Relaxed structures from a DFT study of the aqueous equilibrium [Al(C6H5O2)(H2O)4]²⁺ ⇌ [Al(C6H4O2)(H2O)4]⁺ + H⁺; ligand, in any protonation state: catecholate

They can include metastable forms and fragments. Learned potentials proposed many of the starting structures.

A dissolved species (1 Al, 6 C, 15 H and 7 O atoms, charge +2, singlet), relaxed in B3LYP-D4 in a continuum of water:
29
pbc="F F F"
Al -1.523 0.681 0.138
O 0.301 -2.02 0.381
C 1.469 -1.321 0.123
C 2.681 -1.982 -0.075
C 3.846 -1.257 -0.344
C 3.784 0.138 -0.416
C 2.568 0.797 -0.217
C 1.383 0.091 0.059
O 0.245 0.757 0.278
H 2.7 -3.074 -0.014
H 4.791 -1.783 -0.496
H 4.685 0.72 -0.627
H 2.509 1.888 -0.266
O -1.528 1.961 -1.303
O -1.79 2.136 1.392
O -3.458 0.701 -0.022
O -1.664 -0.553 1.619
O -1.603 -0.812 -1.106
H 0.478 -2.972 0.457
H -2.278 2.049 -1.916
H -0.709 2.101 -1.807
H -1.64 3.045 1.081
H -1.367 2.064 2.265
H -4.005 1.128 0.659
H -3.932 -0.09 -0.329
H -0.996 -1.271 1.546
H -2.518 -0.967 1.829
H -1.45 -0.629 -2.048
H -0.979 -1.528 -0.84

A dissolved species (1 Al, 6 C, 13 H and 6 O atoms, charge +2, singlet), relaxed in B3LYP-D4 in a continuum of water:
26
pbc="F F F"
Al -0.717 0.668 1.096
O -0.952 -0.682 -0.325
C 0.219 -0.863 -1.06
C 0.377 -1.761 -2.101
C 1.624 -1.806 -2.744
C 2.658 -0.958 -2.331
C 2.475 -0.056 -1.273
C 1.239 -0.001 -0.619
O 0.946 0.814 0.409
H -0.45 -2.409 -2.402
H 1.78 -2.505 -3.569
H 3.625 -0.997 -2.837
H 3.281 0.605 -0.946
O -0.528 1.96 2.481
O -2.513 0.304 1.641
O -1.39 2.079 -0.038
O -0.169 -0.668 2.38
H -2.951 0.889 2.284
H -0.796 -1.328 2.722
H -2.333 2.155 -0.262
H 0.043 1.779 3.248
H -3.189 0.014 1.003
H -0.879 2.332 -0.825
H 0.687 -1.112 2.256
H -0.449 2.905 2.267
H -1.64 -1.358 -0.454

A dissolved species (1 Al, 6 C, 15 H and 7 O atoms, charge +2, singlet), relaxed in B3LYP-D4 in a continuum of water:
29
pbc="F F F"
Al -1.36 -0.969 -0.103
O 0.125 -0.278 -0.787
C 1.189 0.485 -0.522
C 2.406 0.25 -1.188
C 3.53 1.049 -0.963
C 3.466 2.112 -0.057
C 2.268 2.364 0.62
C 1.148 1.565 0.393
O -0.045 1.789 1.059
H 2.444 -0.58 -1.898
H 4.459 0.837 -1.5
H 4.338 2.744 0.126
H 2.19 3.188 1.336
O -2.978 -1.798 0.579
O -2.268 0.738 -0.172
O -0.934 -0.657 1.769
O -0.594 -2.735 -0.053
O -2.102 -1.376 -1.848
H -3.307 -1.582 1.468
H 0.372 -2.835 -0.077
H -0.562 0.247 1.899
H -3.137 0.846 0.25
H -3.748 -1.93 0.001
H -1.739 -2.134 -2.338
H -0.339 -1.283 2.214
H -2.193 -0.646 -2.484
H -1.686 1.46 0.158
H 0.014 2.579 1.622
H -0.959 -3.448 0.499

A dissolved species (1 Al, 6 C, 15 H and 7 O atoms, charge +2, singlet), relaxed in B3LYP-D4 in a continuum of water:
29
pbc="F F F"
Al -1.654 -0.145 -0.041
O -0.145 0.543 0.579
C 1.185 0.604 0.494
C 1.885 1.623 1.167
C 3.278 1.713 1.114
C 4.015 0.778 0.38
C 3.342 -0.244 -0.299
C 1.952 -0.33 -0.244
O 1.266 -1.328 -0.916
H 1.3 2.348 1.739
H 3.787 2.518 1.649
H 5.104 0.837 0.331
H 3.892 -0.988 -0.883
O -3.349 -0.816 -0.712
O -2.413 1.613 -0.286
O -2.519 -0.177 1.701
O -1.082 -1.966 0.306
O -1.002 -0.199 -1.868
H -4.034 -1.073 -0.071
H -0.165 -2.11 -0.023
H -2.734 0.671 2.127
H -3.165 1.755 -0.885
H -3.388 -1.452 -1.446
H -0.128 -0.651 -1.922
H -2.139 -0.75 2.389
H -1.541 -0.499 -2.619
H -1.805 2.365 -0.391
H 1.882 -1.924 -1.372
H -1.624 -2.714 0.002

A dissolved species with 12 outer waters (1 Al, 6 C, 37 H and 18 O atoms, charge +2, singlet), relaxed in B3LYP-D4 in a continuum of water:
62
pbc="F F F"
Al -0.264 -0.242 -0.103
O -0.543 -1.542 -1.58
C 0.645 -1.795 -2.25
C 0.766 -2.68 -3.312
C 2.022 -2.826 -3.921
C 3.113 -2.079 -3.464
C 2.977 -1.187 -2.392
C 1.732 -1.042 -1.77
O 1.497 -0.233 -0.719
H -0.104 -3.244 -3.655
H 2.14 -3.52 -4.756
H 4.088 -2.191 -3.945
H 3.828 -0.609 -2.026
O 0.053 0.927 1.313
O -2.091 -0.374 0.335
O -0.73 1.18 -1.292
O 0.136 -1.718 1.056
H -2.353 -0.534 1.282
H -0.499 -2.378 1.435
H -1.447 1.797 -0.992
H -0.052 0.651 2.263
H -2.785 -0.774 -0.267
H -0.019 1.744 -1.706
H 1.048 -1.808 1.423
H 0.478 1.836 1.279
H -1.084 -2.376 -1.369
O -3.912 -1.539 -1.174
H -3.42 -2.384 -1.258
H -3.963 -1.181 -2.074
O 0.408 3.062 3.994
H 1.1 3.327 4.618
H 0.8 3.189 3.102
O -0.342 0.455 3.901
H -0.081 1.393 4.096
H 0.31 -0.104 4.352
O -2.595 -0.842 2.913
H -1.876 -0.356 3.38
H -3.428 -0.544 3.31
O -0.255 4.61 -0.545
H -1.115 4.145 -0.473
H 0.196 4.15 -1.285
O 1.097 2.861 -2.285
H 1.334 2.837 -3.224
H 1.918 2.645 -1.779
O 2.783 -1.448 1.476
H 2.601 -0.863 0.709
H 3.019 -0.847 2.2
O -2.024 -3.538 -0.865
H -1.861 -4.437 -1.191
H -1.989 -3.58 0.119
O 1.241 3.257 1.308
H 0.706 3.828 0.698
H 2.011 2.959 0.772
O -1.831 -3.292 1.901
H -1.696 -4.012 2.535
H -2.261 -2.557 2.398
O 2.946 2.018 -0.485
H 2.518 1.122 -0.534
H 3.897 1.878 -0.595
O -2.552 2.953 -0.403
H -2.901 2.722 0.473
H -3.334 3.13 -0.951

A dissolved species with 12 outer waters (1 Al, 6 C, 39 H and 19 O atoms, charge +2, singlet), relaxed in B3LYP-D4 in a continuum of water:
65
pbc="F F F"
Al -0.101 -0.303 -0.383
O 1.445 0.437 -0.989
C 2.582 0.925 -0.498
C 3.824 0.474 -0.988
C 5.035 0.986 -0.508
C 5.032 1.972 0.481
C 3.811 2.442 0.982
C 2.603 1.934 0.503
O 1.39 2.369 0.986
H 3.813 -0.287 -1.773
H 5.978 0.612 -0.914
H 5.969 2.38 0.866
H 3.79 3.214 1.755
O -1.744 -1.111 0.206
O -0.92 1.449 -0.368
O 0.33 -0.039 1.504
O 0.675 -2.058 -0.38
O -0.765 -0.532 -2.164
H -1.963 -1.079 1.17
H 1.629 -2.123 -0.074
H 0.696 0.863 1.647
H -1.888 1.646 -0.236
H -2.592 -0.993 -0.303
H -0.372 -1.283 -2.679
H 0.899 -0.679 2.019
H -0.761 0.277 -2.76
H -0.368 2.149 0.027
H 1.488 3.112 1.643
H 0.188 -2.825 0.049
O -0.447 -4.15 0.767
H -1.347 -4.33 0.456
H -0.544 -3.907 1.72
O 1.736 -1.779 2.956
H 0.998 -2.387 3.217
H 2.098 -1.421 3.781
O -0.536 -3.224 3.34
H -1.187 -2.483 3.329
H -0.75 -3.767 4.114
O 1.527 4.397 2.727
H 1.936 4.153 3.574
H 0.646 4.726 2.966
O 3.118 -2.245 0.625
H 2.792 -2.098 1.542
H 3.576 -1.422 0.382
O -2.047 -0.972 2.892
H -2.838 -0.645 3.348
H -1.382 -0.265 2.961
O -4.059 -0.696 -1.033
H -4.054 -0.591 -2.024
H -4.814 -1.264 -0.815
O -0.82 1.588 -3.732
H -0.122 2.213 -3.483
H -1.669 2.032 -3.493
O -3.525 1.873 -0.337
H -3.892 0.961 -0.451
H -4.024 2.291 0.381
O 0.545 -2.652 -3.178
H 0.018 -3.432 -3.412
H 0.777 -2.774 -2.236
O -3.308 2.477 -3.018
H -3.763 3.269 -3.342
H -3.458 2.443 -2.044
O -3.961 -0.14 -3.667
H -3.751 0.818 -3.56
H -3.169 -0.524 -4.074
